Relaxed structures: amorphous Si63Mg22Zr15 oxide

A learned potential made each cell by melting and quenching, and DFT then relaxed it at 0 K.

A cell of the glass, with its volume free (Mg8O64Si23Zr5), relaxed in r2SCAN+rVV10:
100
Lattice="11.0768 0 0 0 11.0768 0 0 0 11.0768" pbc="T T T"
Mg 4.451 2.123 0.331
Si 1.372 5.672 0.33
O 7.173 8.679 0.464
O 1.271 9.273 0.809
O 10.739 0.481 0.857
O 5.233 10.544 0.874
O 1.243 4.193 0.965
O 9.819 8.237 1.043
Zr 5.824 6.877 1.239
Zr 1.599 0.183 1.333
O 9.204 3.085 1.414
O 0.839 6.725 1.398
O 2.662 2.019 1.454
Si 0.292 8.23 1.531
O 7.574 6.373 1.689
O 5.364 2.172 2.032
Si 2.189 3.448 2.06
O 3.365 4.543 2.366
Si 4.75 10.002 2.365
O 5.133 8.453 2.606
O 3.185 10.322 2.598
O 7.774 1.302 2.851
Si 8.753 2.604 2.898
Si 6.17 1.439 3.149
O 5.534 5.924 3.165
O 0.304 8.508 3.151
O 0.986 0.523 3.402
O 1.37 3.158 3.428
O 5.73 10.869 3.372
O 7.914 3.81 3.505
O 9.649 6.383 3.508
Si 4.134 5.185 3.653
Zr 7.781 5.768 3.662
O 10.027 2.215 3.82
Si 0.508 1.935 4.053
O 3.395 6.605 4.158
Si 10.664 7.406 4.173
Mg 2.045 10.108 4.257
Mg 5.312 7.728 4.547
O 7.334 7.725 4.679
O 5.969 1.71 4.769
O 4.329 4.193 4.815
O 0.764 6.49 4.794
O 9.914 8.351 5.242
Si 2.216 6.972 5.256
O 2.279 8.564 5.438
Zr 6.193 10.825 5.603
O 0.821 1.907 5.683
O 7.451 5.299 5.656
Si 8.366 8.448 5.721
O 4.997 9.339 5.703
O 2.797 0.097 5.769
O 7.949 10.02 5.793
Mg 4.955 2.886 5.926
Si 2.215 1.403 6.464
O 2.585 6.129 6.593
O 5.227 6.302 6.633
O 3.277 2.541 6.857
Si 6.518 5.304 6.92
Mg 3.27 9.511 6.923
O 8.401 7.842 7.233
O 6.019 3.783 7.325
O 6.088 0.775 7.429
Si 3.86 6.481 7.531
Mg 10.694 2.09 7.809
O 8.784 2.352 7.804
O 1.521 1.136 7.929
O 3.739 7.938 8.1
O 9.837 5.709 8.184
O 0.669 3.756 8.27
O 7.228 5.809 8.302
Si 8.573 6.716 8.371
Mg 2.643 3.513 8.46
O 3.966 10.572 8.524
Zr 7.098 2.574 8.608
O 1.58 9.582 8.638
O 3.824 5.302 8.667
Si 5.342 0.22 8.801
Si 10.8 4.775 9.101
Si 1.328 11.069 9.111
O 10.812 0.491 9.295
O 6.333 10.188 9.523
O 5.438 1.547 9.726
Mg 3.174 8.918 9.652
O 8.697 7.419 9.825
O 0.599 5.798 9.999
O 10.008 3.83 10.15
O 3.54 3.532 10.306
O 7.428 3.576 10.315
Si 3.992 5.078 10.314
O 9.09 9.988 10.396
O 2.149 0.381 10.459
O 8.729 1.479 10.494
Si 9.843 0.312 10.611
O 4.77 8.312 10.796
Si 8.824 3.076 10.937
Si 5.879 9.476 10.882
O 5.383 5.451 10.987
O 2.905 6.073 11.03
Si 8.74 8.533 10.977

A cell of the glass, with its volume free (Mg8O64Si22Zr6), relaxed in r2SCAN+rVV10:
100
Lattice="11.0999 0 0 0 11.0999 0 0 0 11.0999" pbc="T T T"
Si 2.752 10.488 0.024
O 6.867 2.935 0.123
Si 0.685 8.5 0.053
O 2.175 9.015 0.333
O 9.44 0.435 0.396
O 2.274 5.095 0.462
O 7.624 5.349 0.505
Zr 7.468 7.421 0.49
Si 3.697 4.139 0.601
O 4.236 10.426 0.602
Mg 7.555 1.09 0.723
Mg 10.12 2.23 0.836
O 1.858 0.439 0.897
O 3.226 2.667 1.043
Si 5.737 10.151 1.038
O 0.056 8.262 1.49
Mg 6.433 4.245 1.636
Si 2.044 1.804 1.741
O 0.703 2.71 1.657
O 6.006 8.68 1.696
O 4.575 4.767 1.805
O 6.105 0.337 2.049
Mg 0.886 4.636 1.971
O 8.521 2.129 2.127
O 8.701 7.666 2.127
Si 10.206 7.652 2.62
O 10.723 6.03 2.808
O 2.516 1.47 3.254
O 6.464 6.496 3.336
Si 8.506 2.921 3.485
O 7.298 4.085 3.464
Mg 3.836 5.142 3.526
O 9.89 3.774 3.57
O 1.97 4.622 3.633
Si 5.788 0.166 3.66
O 4.702 10.092 3.779
Zr 5.324 8.131 3.951
O 10.61 8.28 4.044
Si 10.131 5.263 4.165
O 7.215 10.751 4.246
O 5.514 1.619 4.294
Si 7.215 5.521 4.368
O 8.768 5.94 4.624
O 4.029 6.799 4.56
O 9.774 11.004 4.737
Si 2.087 1.278 4.814
O 8.282 2.059 4.818
O 4.405 3.917 4.893
O 1.52 10.901 5.041
Si 8.323 0.458 5.099
Si 1.435 4.188 5.105
O 1.145 2.586 5.16
O 0.093 5.093 5.351
Zr 11.037 9.684 5.383
Si 4.787 2.477 5.478
O 3.435 1.509 5.771
O 6.513 5.377 5.786
O 5.969 8.565 5.761
Mg 4.539 5.511 6.164
O 2.361 4.601 6.42
O 7.96 0.226 6.651
O 5.53 2.616 6.902
O 10.35 9.109 7.083
Si 5.575 9.078 7.243
O 4.773 10.492 7.396
O 1.358 0.892 7.515
O 9.825 1.778 7.547
Mg 7.181 5.493 7.618
O 8.427 6.871 7.588
Si 2.098 3.989 7.948
O 4.651 7.924 7.935
Zr 3.36 0.774 8.044
Si 8.533 0.922 7.992
O 0.644 3.328 8.124
O 5.114 5.455 8.116
Si 0.215 1.775 8.206
O 6.897 9.341 8.17
O 3.258 2.928 8.282
Zr 8.817 8.503 8.352
O 7.325 1.52 8.836
O 2.011 5.284 8.875
O 9.139 10.791 8.948
Zr 5.558 3.067 8.956
O 7.376 4.25 9.091
Si 4.889 6.783 9.096
Mg 6.182 10.981 9.15
O 4.82 1.276 9.401
O 2.69 10.781 9.557
O 0.024 1.205 9.744
O 3.572 6.873 10.065
O 6.123 7.111 10.055
Si 2.174 6.117 10.214
Si 10.198 11.023 10.198
O 8.782 8.025 10.33
O 11.004 9.617 10.274
O 4.512 4.15 10.355
O 0.873 7.055 10.415
Si 7.977 4.038 10.6
O 9.488 3.609 10.785
O 6.756 10.487 10.944

A cell of the glass, with its volume free (Mg8O64Si23Zr5), relaxed in r2SCAN+rVV10:
100
Lattice="10.9041 0 0 0 10.9041 0 0 0 10.9041" pbc="T T T"
O 3.732 5.804 0.142
O 1.35 8.236 0.096
O 3.426 0.615 0.166
Si 6.071 3.025 0.155
O 6.78 4.448 0.187
Si 6.847 6.039 0.347
O 8.464 6.151 0.647
Si 9.815 5.201 0.745
Si 0.336 0.09 0.836
Zr 7.884 0.224 0.848
O 4.565 3.297 0.785
O 6.958 1.949 0.946
O 0.117 1.667 1.058
O 6.388 9.877 1.08
Si 3.599 4.625 1.157
O 9.862 10.223 1.246
O 9.468 3.723 1.289
O 2.142 3.957 1.388
Zr 9.761 8.004 1.473
Si 3.064 0.41 1.675
O 6.231 6.662 1.722
O 1.607 10.443 1.743
O 10.55 6.071 1.932
Si 10.204 2.561 2.14
Mg 1.816 8.515 2.052
Si 5.71 10.071 2.543
O 4.156 10.433 2.498
O 9.023 1.479 2.613
O 2.686 1.614 2.614
O 8.176 8.179 2.588
O 3.084 7.421 2.729
O 3.944 4.955 2.769
O 6.748 0.343 3.126
Si 6.801 7.45 3.058
O 0.196 8.459 3.234
O 0.189 3.209 3.31
Zr 2.373 3.358 3.372
O 5.777 8.721 3.429
Si 3.176 6.167 3.663
Si 7.923 1.241 3.831
Mg 10.741 5.246 3.794
O 1.788 5.326 4.039
O 7.511 2.688 4.361
O 4.078 3.037 4.507
O 6.833 6.755 4.487
O 9.041 5.007 4.708
O 8.604 0.291 4.93
Si 0.175 8.69 4.862
O 3.857 6.524 5.082
O 9.48 8.78 5.327
O 0.933 10.104 5.251
Si 8.41 3.674 5.362
O 2.384 1.477 5.473
Mg 5.371 7.69 5.546
O 4.99 0.652 5.636
Si 3.959 1.947 5.639
O 0.895 7.47 5.647
O 9.613 2.7 5.833
Si 8.501 9.912 5.906
O 6.833 9.653 6.034
Mg 7.857 6.142 6.158
Si 1.465 0.358 6.255
O 7.453 4.124 6.575
O 3.562 8.57 6.577
O 2.859 4.78 6.804
Zr 2.467 6.751 6.759
Si 5.902 10.821 6.761
O 0.254 1.066 6.995
O 4.365 2.604 7.116
O 6.263 6.906 7.135
Si 10.328 2.436 7.261
O 8.915 10.292 7.424
O 2.495 10.806 7.419
O 6.912 1.01 7.467
O 9.156 6.685 7.504
Mg 6.401 3.057 7.815
O 0.224 3.641 7.818
Si 3.76 3.99 7.837
Si 3.503 9.61 7.805
O 5.011 10.212 7.962
O 5.223 4.694 8.23
Si 8.314 0.591 8.32
O 9.132 1.968 8.318
Si 5.511 6.346 8.423
O 3.991 6.878 8.433
O 0.449 8.816 8.432
O 1.443 6.35 8.578
Zr 10.324 7.082 8.883
O 2.917 3.537 9.135
Mg 1.155 4.456 9.191
O 2.897 9.135 9.261
O 5.741 2.443 9.594
Si 1.282 9.289 9.707
O 8.044 0.131 9.822
O 6.327 6.64 9.835
Mg 2.825 7.065 9.985
Mg 3.806 2.123 10.077
O 10.565 5.276 10.24
O 0.748 10.742 10.201
O 9.541 8.122 10.463

A cell of the glass, with its volume free (Mg8O66Si23Zr6), relaxed in r2SCAN+rVV10:
103
Lattice="11.3451 0 0 0 11.3451 0 0 0 11.3451" pbc="T T T"
Zr 2.637 5.79 0.017
Zr 7.949 11.015 0.048
O 1.369 10.158 0.052
O 4.327 2.958 0.233
Mg 9.34 2.724 0.274
O 6.265 9.826 0.471
O 10.97 1.466 0.648
O 7.73 1.524 0.724
O 9.735 4.544 0.725
Si 2.313 8.968 0.663
O 3.77 9.655 0.692
O 4.926 0.692 0.936
O 0.972 5.311 0.992
Mg 7.932 5.364 1.13
Mg 7.143 8.114 1.072
Si 5.012 10.428 1.292
Zr 6.055 2.775 1.449
Si 10.914 5.038 1.722
O 3.764 6.249 1.66
O 8.368 9.576 1.656
O 6.438 6.583 2.065
O 1.957 8.672 2.218
O 10.955 9.712 2.277
Mg 11.215 0.675 2.394
O 7.777 3.991 2.528
O 5.178 4.213 2.458
Si 5.058 5.832 2.49
O 10.37 6.283 2.653
O 11.186 3.818 2.792
Si 9.406 9.854 2.856
O 5.137 10.311 2.883
O 9.507 0.104 3.22
Si 0.949 9.453 3.186
O 6.62 1.991 3.423
O 1.446 10.961 3.537
Si 7.29 3.399 3.943
O 0.526 1.742 3.976
O 9.23 8.677 4.005
O 4.73 6.084 4.134
Mg 8.078 0.884 4.246
Si 0.549 3.369 4.152
O 2.094 3.76 4.375
Zr 10.819 7.094 4.444
Si 5.758 10.293 4.386
O 7.383 10.454 4.382
O 0.565 8.743 4.537
O 1.209 6.257 4.765
Si 1.363 0.614 4.881
O 8.544 2.784 4.879
O 6.43 4.267 4.975
O 5.683 8.828 5.04
O 2.866 1.127 5.126
Zr 2.841 5.359 5.244
O 5.25 0.193 5.268
O 10.937 3.716 5.427
Si 5.79 5.695 5.411
Zr 7.668 8.532 5.459
O 7.019 6.677 5.644
O 9.685 6.95 6.112
O 0.609 0.278 6.208
Si 3.943 0.509 6.166
Si 9.545 3.221 6.152
O 4.657 5.562 6.53
O 3.399 10.422 6.694
O 9.701 1.885 7.028
O 9.009 4.524 6.961
O 2.285 5.025 7.089
O 7.707 9.502 7.167
O 4.209 1.624 7.311
Si 9.731 5.937 7.411
Mg 0.204 1.443 7.683
O 6.812 1.766 7.661
O 11.233 5.62 7.865
O 3.535 7.944 7.92
Si 3.748 9.495 8.006
Si 1.151 4.647 8.232
Si 5.421 2.04 8.335
O 0.798 3.115 8.274
Mg 3.684 6.065 8.285
Mg 8.417 1.18 8.356
O 5.299 9.935 8.353
Si 6.866 9.659 8.548
O 9.033 6.721 8.633
O 5.291 3.571 8.887
O 2.772 10.213 9.137
O 6.82 5.647 9.193
O 7.051 8.306 9.413
O 7.578 10.896 9.369
O 0.498 0.365 9.525
O 1.953 5.248 9.515
Si 7.78 6.871 9.639
O 5.13 1.17 9.72
O 9.532 1.632 9.901
Si 5.778 4.677 9.983
Si 1.896 11.051 10.143
O 4.469 5.605 10.228
Si 10.621 0.66 10.626
O 2.687 0.975 10.762
Si 4.184 1.488 10.982
O 9.858 10.638 11.013
O 2.259 7.69 11.077
O 8.074 6.878 11.223
O 6.67 4.146 11.29

A cell of the glass, with its volume free (Mg8O64Si23Zr5), relaxed in r2SCAN+rVV10:
100
Lattice="10.8236 0 0 0 10.8236 0 0 0 10.8236" pbc="T T T"
Si 9.791 4.165 0.248
O 0.032 5.354 0.237
O 7.293 6.179 0.231
Si 6.998 7.768 0.394
O 10.399 2.658 0.478
O 4.769 5.054 0.473
O 1.977 6.926 0.544
Mg 6.577 1.92 0.694
Si 6.328 4.939 0.676
Si 1.552 5.383 0.715
O 8.197 8.804 0.773
O 3.115 9.41 0.945
Si 9.628 1.297 0.975
O 4.754 2.096 1.182
Mg 3.623 3.717 1.383
O 5.79 7.765 1.478
O 8.217 1.876 1.584
O 9.004 4.542 1.617
O 6.598 4.503 2.228
O 10.002 0.404 2.273
O 1.766 4.748 2.266
Si 3.192 9.734 2.507
Mg 9.388 9.324 2.575
Si 4.761 1.551 2.709
O 3.612 0.439 2.869
Si 8.073 4.612 2.93
Si 5.458 7.799 3.06
O 6.255 1.203 3.195
O 4.331 8.871 3.279
O 1.831 9.399 3.307
O 4.101 2.939 3.366
O 10.461 7.982 3.406
Zr 8.356 1.31 3.665
O 2.062 6.819 3.731
Si 1.572 5.28 3.819
O 8.215 5.997 3.79
O 4.985 6.399 3.78
O 6.837 8.178 3.852
O 8.346 3.455 4.008
Si 1.105 8.138 3.997
O 8.609 10.214 4.256
O 0.132 5.178 4.527
O 10.211 1.886 4.714
O 2.568 4.402 4.758
Si 7.651 7.137 4.804
Si 3.837 3.428 4.906
O 1.742 0.587 5.011
Mg 9.848 3.764 5.328
Si 5.122 5.927 5.337
O 5.089 4.322 5.403
O 4.251 10.371 5.603
Si 0.417 1.206 5.748
O 8.767 7.885 5.68
O 1.038 8.078 5.669
O 7.756 1.248 5.771
O 3.754 2.107 5.809
Mg 10.346 6.687 5.759
Si 3.077 0.644 5.906
O 6.606 6.428 5.878
Zr 8.526 9.971 6.28
O 4.192 6.668 6.428
O 1.052 2.477 6.605
O 10.497 10.805 6.572
O 6.545 9.194 6.766
O 9.503 5.277 6.878
Mg 2.606 7.737 6.859
Si 5.122 9.962 6.918
Si 8.004 1.911 7.224
O 9.361 2.824 7.284
O 2.543 0.235 7.399
O 5.373 0.508 7.738
O 6.961 2.996 7.78
O 2.993 4.102 7.814
O 4.227 8.884 7.756
O 8.113 0.53 8.044
Si 1.686 3.231 7.959
Mg 0.316 9.395 8.012
Si 9.761 4.253 8.092
Zr 5.5 7.243 8.14
O 9.191 9.086 8.214
O 0.495 4.218 8.434
O 1.516 7.89 8.437
O 5.685 5.166 8.585
Si 2.292 0.533 9.003
Si 6.131 3.669 8.957
O 1.75 2.03 9.085
O 4.928 2.602 9.247
Si 5.118 0.973 9.268
Mg 3.69 4.985 9.434
O 4.014 7.002 9.373
O 1.359 10.177 9.546
O 9.069 4.283 9.578
Zr 8.125 9.998 9.626
O 3.726 0.332 9.748
O 6.614 8.285 9.679
Zr 2.562 8.318 10.114
O 6.403 0.504 10.155
O 9.41 0.334 10.524
O 6.805 3.673 10.494
O 2.426 4.312 10.745

A cell of the glass, with its volume free (Mg8O64Si23Zr5), relaxed in r2SCAN+rVV10:
100
Lattice="10.9458 0 0 0 10.9458 0 0 0 10.9458" pbc="T T T"
Mg 8.519 3.556 0
O 6.516 3.872 0.291
Si 2.144 6.524 0.327
Si 10.872 8.488 0.295
O 3.467 2.872 0.393
O 8.58 1.845 0.767
O 2.877 0.096 0.981
O 8.804 5.16 1.028
Mg 4.988 7.624 0.965
O 9.441 8.06 0.983
O 0.281 1.452 1.095
Mg 7.46 0.288 1.294
O 6.478 6.331 1.272
O 0.829 9.321 1.376
Si 6.257 4.774 1.71
Si 9.781 1.428 1.794
Si 3.741 3.193 1.983
O 4.696 4.525 2.024
O 2.065 6.48 2.036
O 9.253 10.88 2.194
O 4.103 8.83 2.265
O 0.059 4.924 2.535
O 2.38 3.763 2.641
Zr 3.967 10.794 2.587
O 4.328 1.887 2.678
Mg 2.14 8.461 2.703
Mg 9.856 9.123 2.797
O 6.276 10.713 2.829
O 7.186 4.192 2.863
Si 1.578 5.128 2.907
O 9.727 2.491 3.043
Zr 9.127 4.795 3.063
O 8.952 6.677 3.849
O 2.504 10.351 3.938
O 0.469 8.82 3.974
O 8.137 9.146 4.006
Si 7.075 10.428 4.218
O 1.713 5.528 4.459
O 6.455 7.275 4.59
O 0.092 0.446 4.708
O 7.953 0.722 4.739
Si 8.016 7.649 4.719
Si 1.086 10.119 4.712
Zr 9.578 1.767 4.994
O 9.069 3.915 5.012
O 4.245 5.905 4.959
O 6.039 10.022 5.429
Si 2.769 5.865 5.627
Si 5.652 6.32 5.651
O 6.679 5.037 5.77
O 2.323 7.344 6.125
Si 8.016 4.292 6.191
O 8.462 7.778 6.284
O 1.333 9.808 6.346
O 1.65 2.291 6.677
O 7.584 2.801 6.674
O 2.743 4.772 6.8
O 10.056 1.912 6.962
Si 5.606 10.329 6.95
O 5.429 6.99 7.055
Si 1.476 8.303 7.086
O 4.037 10.091 7.211
O 5.882 0.93 7.329
O 8.844 5.114 7.306
O 10.933 7.719 7.371
Mg 0.956 0.677 7.488
Si 1.807 3.629 7.488
Si 9.439 8.408 7.474
O 9.549 9.995 7.453
Si 6.914 1.994 7.891
O 0.43 4.489 7.863
O 6.436 9.468 8.101
Mg 6.79 7.28 8.284
O 2.344 8.555 8.438
Si 9.673 1.903 8.51
Si 9.943 4.836 8.479
O 8.163 1.231 8.667
Si 3.295 9.865 8.657
O 6.215 3.047 8.863
O 2.465 3.215 8.929
O 8.601 8.045 8.87
O 2.242 0.085 9.03
O 9.412 3.385 9.176
O 10.787 1.071 9.261
Mg 8.907 10.252 9.303
O 6.98 5.589 9.388
O 9.717 5.847 9.668
Si 6.081 9.505 9.745
Si 5.982 4.379 9.75
O 4.437 4.757 9.758
O 4.49 9.835 9.781
Si 3.089 3.948 10.196
O 10.625 9.67 10.173
O 6.337 8.013 10.305
O 7.129 10.472 10.484
O 2.012 4.986 10.798
Zr 8.242 6.702 10.818
O 0.775 7.228 10.759
Zr 1.194 0.134 10.9
O 3.456 7.264 10.888
